Relaxed point defects in PbFBr (P4/nmm)

Each is one defect in a periodic cell, named by the atoms that it adds and removes. Nearby atoms may have rearranged, and its site needn't be the most stable one. Unless it was free, the lattice is the bulk crystal's, which may come from another functional.

Bi in place of one Pb atom (BiBr16F16Pb15, charge +1), loosely relaxed in r2SCAN+rVV10:
48
Lattice="0 8.3408 -7.5565 8.3408 0 -7.5565 -8.3408 0 -7.5565" pbc="T T T"
Br 0.005 6.243 -17.755
Pb -2.091 4.176 -16.6
Pb 2.105 4.185 -16.604
Pb -6.239 8.329 -16.6
Pb 6.251 8.327 -16.602
F 0.004 0.145 -15.06
F -1.934 2.086 -15.063
F 1.943 2.088 -15.062
F 0.005 4.024 -15.063
F -4.158 4.172 -15.111
F 4.162 4.17 -15.108
F -2.084 6.247 -15.111
F 2.09 6.248 -15.108
F -6.25 6.268 -15.112
F 6.259 6.268 -15.107
F -4.179 8.34 -15.112
F 0.003 8.332 -15.106
F 4.185 8.338 -15.108
Bi 0.005 2.092 -13.769
Pb -4.166 6.256 -13.714
Pb -0.003 6.279 -13.663
Pb 4.174 6.256 -13.705
Br -1.992 0.095 -12.491
Br 1.995 0.089 -12.492
Br -1.987 4.081 -12.484
Br 2.001 4.075 -12.491
Br -6.25 4.173 -12.458
Br 6.252 4.175 -12.461
Br 2.09 8.335 -12.453
Br -4.185 2.08 -10.201
Br 0.006 2.083 -10.183
Br 4.187 2.085 -10.197
Br -4.169 6.258 -10.242
Br 0.008 6.274 -10.197
Br 4.169 6.258 -10.247
Pb -2.074 0.005 -9.005
Pb 2.086 0.003 -8.999
Pb -2.076 4.164 -8.996
Pb 2.083 4.161 -9.002
F 2.096 2.085 -7.55
F 0.003 4.175 -7.55
F -2.088 2.086 -7.549
Pb -4.141 2.082 -6.102
Pb 0.004 2.086 -6.085
Pb 4.147 2.089 -6.102
Pb 0.008 6.227 -6.101
Br -2.084 0 -4.899
Br 0.007 2.075 -2.682

Bi in place of one Pb atom (BiBr16F16Pb15, charge -1), loosely relaxed in r2SCAN+rVV10:
48
Lattice="0 8.3408 -7.5565 8.3408 0 -7.5565 -8.3408 0 -7.5565" pbc="T T T"
Br -2.19 8.304 -20.072
Br 2.169 8.281 -19.959
Br -0.037 6.342 -17.924
Pb -2.185 4.284 -16.597
Pb 2.033 8.25 -16.611
Pb -6.195 8.271 -16.578
Pb 6.228 8.326 -16.566
Pb 1.766 3.978 -16.235
F -0.268 4.948 -15.355
F 0.058 0.101 -15.129
F -2.045 2.101 -15.109
F -6.218 6.287 -15.097
F 6.24 6.269 -15.092
F -2.285 6.372 -15.137
F -4.13 8.272 -15.088
F -0.037 8.302 -15.111
F 4.17 8.338 -15.114
F 2.055 6.321 -15.039
Bi 0.132 2.257 -13.961
Pb 4.178 6.269 -13.696
Pb -4.176 6.258 -13.609
Pb -0.005 6.402 -13.575
Br -1.938 4.084 -12.571
Br 1.979 4.076 -12.497
Br -6.276 4.169 -12.481
Br 6.279 4.194 -12.455
Br 4.096 6.204 -10.268
Br -4.177 2.105 -10.215
Br 4.143 2.079 -10.159
Br -0.01 2.062 -10.109
Br -4.135 6.2 -10.129
Br -0.019 6.232 -10.145
Pb -2.12 0.009 -9.021
Pb -2.187 4.13 -8.952
Pb 2.01 4.121 -8.951
F 4.165 4.171 -7.562
F -2.113 2.044 -7.514
F 2.088 2.066 -7.536
F -4.147 4.084 -7.464
F -0.013 4.179 -7.51
F -5.995 1.733 -7.424
Pb 0.044 2.139 -6.095
Pb 4.214 2.079 -6.106
Pb -4.09 2.033 -5.997
Pb 0.016 6.363 -6.032
Br 2.116 0.04 -4.891
Br -2.085 0.003 -4.84
Br -0.016 2.077 -2.703

Bi in place of one Pb atom (BiBr16F16Pb15, atomic moments summing to 0.7 μB), relaxed in r2SCAN+rVV10:
48
Lattice="0 8.3408 -7.5565 8.3408 0 -7.5565 -8.3408 0 -7.5565" pbc="T T T"
Br -2.172 8.292 -20.023
Br -0.01 6.293 -17.814
Pb -2.096 4.224 -16.557
Pb 2.072 4.195 -16.544
F -0.03 4.473 -15.238
F -4.182 4.177 -15.089
F 4.17 4.167 -15.101
F -6.249 6.266 -15.082
F -2.124 6.293 -15.104
F 2.083 6.284 -15.106
F 6.223 6.264 -15.093
F -4.164 8.316 -15.098
F -0.014 8.329 -15.103
F 4.157 8.322 -15.103
F -0.012 0.067 -15.037
F -2.099 2.056 -15.049
Bi -0.027 2.1 -13.745
Pb -0.005 6.309 -13.66
Pb 4.17 6.278 -13.66
Pb -4.185 6.273 -13.648
Br 2.066 0.043 -12.498
Br 1.931 4.045 -12.512
Br -1.974 4.068 -12.529
Br -6.272 4.172 -12.449
Br 6.252 4.172 -12.436
Br -4.165 2.093 -10.226
Br 4.158 2.09 -10.17
Br -4.162 6.241 -10.226
Br 4.116 6.219 -10.216
Br -0.021 6.26 -10.159
Br -0.026 2.071 -10.079
Pb -6.236 0.015 -9.003
Pb -2.1 0.008 -9.009
Pb 2.062 0.005 -9.009
Pb 6.228 0.005 -9.019
Pb -2.1 4.168 -8.98
Pb 2.065 4.173 -8.965
F -6.109 2.049 -7.587
F -2.11 2.079 -7.535
F 2.085 2.07 -7.528
F -0.024 4.189 -7.511
Pb -4.155 2.088 -6.09
Pb -0.012 2.089 -6.073
Pb 4.132 2.075 -6.08
Pb -0.023 6.261 -6.061
Br -2.087 0.01 -4.869
Br 2.072 0.008 -4.873
Br -0.009 2.097 -2.624
